Relaxed crystal structures

Lu2ZrN3 (P-3m1), relaxed in r2SCAN:
{"group": "P-3m1", "cell": {"a": 3.3, "c": 8.118}, "sites": [["Zr", "1a", 0, 0, 0], ["Lu", "2d", "1/3", "2/3", 0.3325], ["N", "1b", 0, 0, 0.5], ["N", "2d", "1/3", "2/3", 0.8407]]}

Sc3ZrTiN5 (R3m), relaxed in r2SCAN:
{"group": "R3m", "cell": {"a": 3.15, "c": 38.686}, "sites": [["Zr", "3a", 0, 0, 0], ["Sc", "3a", 0, 0, 0.4022], ["Ti", "3a", 0, 0, 0.7997], ["Sc", "3a", 0, 0, 0.1976], ["Sc", "3a", 0, 0, 0.5976], ["N", "3a", 0, 0, 0.701], ["N", "3a", 0, 0, 0.1024], ["N", "3a", 0, 0, 0.4968], ["N", "3a", 0, 0, 0.898], ["N", "3a", 0, 0, 0.2991]]}

Lu5Zr2TiN8 (C2/m), relaxed in r2SCAN:
{"group": "C2/m", "cell": {"a": 11.311, "b": 6.535, "c": 6.547, "beta": 125.11}, "sites": [["Lu", "2a", 0, 0, 0], ["Ti", "2b", 0, 0.5, 0], ["Zr", "4e", 0.25, 0.25, 0], ["Lu", "2c", 0, 0, 0.5], ["Lu", "2d", 0, 0.5, 0.5], ["Lu", "4f", 0.25, 0.25, 0.5], ["N", "4i", 0.25, 0, 0.2426], ["N", "4i", 0.7439, 0, 0.2377], ["N", "8j", 0.9963, 0.2572, 0.2391]]}

Sc5Zr2TiN8 (R-3m), relaxed in r2SCAN:
{"group": "R-3m", "cell": {"a": 3.168, "c": 62.239}, "sites": [["Ti", "3a", 0, 0, 0], ["Sc", "6c", 0, 0, 0.3734], ["Sc", "6c", 0, 0, 0.748], ["Zr", "6c", 0, 0, 0.1242], ["Sc", "3b", 0, 0, 0.5], ["N", "6c", 0, 0, 0.6856], ["N", "6c", 0, 0, 0.061], ["N", "6c", 0, 0, 0.4363], ["N", "6c", 0, 0, 0.8122]]}

Lu5Zr2TiN8 (C2/m), relaxed in PBEsol:
{"group": "C2/m", "cell": {"a": 11.228, "b": 6.489, "c": 6.5, "beta": 125.12}, "sites": [["Lu", "2a", 0, 0, 0], ["Ti", "2b", 0, 0.5, 0], ["Zr", "4e", 0.25, 0.25, 0], ["Lu", "2c", 0, 0, 0.5], ["Lu", "2d", 0, 0.5, 0.5], ["Lu", "4f", 0.25, 0.25, 0.5], ["N", "4i", 0.25, 0, 0.2427], ["N", "4i", 0.7429, 0, 0.2368], ["N", "8j", 0.9963, 0.2577, 0.2386]]}

Lu5Zr2TiN8 (R-3m), relaxed in r2SCAN:
{"group": "R-3m", "cell": {"a": 3.266, "c": 64.293}, "sites": [["Ti", "3a", 0, 0, 0], ["Lu", "6c", 0, 0, 0.3729], ["Lu", "6c", 0, 0, 0.7489], ["Zr", "6c", 0, 0, 0.1247], ["Lu", "3b", 0, 0, 0.5], ["N", "6c", 0, 0, 0.6849], ["N", "6c", 0, 0, 0.0613], ["N", "6c", 0, 0, 0.4378], ["N", "6c", 0, 0, 0.8116]]}

Lu5Zr2TiN8 (P-3m1), relaxed in r2SCAN:
{"group": "P-3m1", "cell": {"a": 3.275, "c": 21.658}, "sites": [["Ti", "1a", 0, 0, 0], ["Zr", "2c", 0, 0, 0.1217], ["Lu", "2d", "1/3", "2/3", 0.247], ["Lu", "2d", "1/3", "2/3", 0.6266], ["Lu", "1b", 0, 0, 0.5], ["N", "2d", "1/3", "2/3", 0.0569], ["N", "2d", "1/3", "2/3", 0.8204], ["N", "2c", 0, 0, 0.308], ["N", "2d", "1/3", "2/3", 0.436]]}
